Relaxed crystal structures

LiB3O5 (Cmc21), relaxed in r2SCAN:
{"group": "Cmc2_1", "cell": {"a": 12.419, "b": 4.944, "c": 4.294}, "sites": [["Li", "4a", 0, 0.1009, 0.8], ["B", "4a", 0, 0.3622, 0.3596], ["B", "8b", 0.2006, 0.1496, 0.4143], ["O", "4a", 0, 0.3962, 0.0329], ["O", "8b", 0.0915, 0.1783, 0.4556], ["O", "8b", 0.2637, 0.379, 0.5761]]}
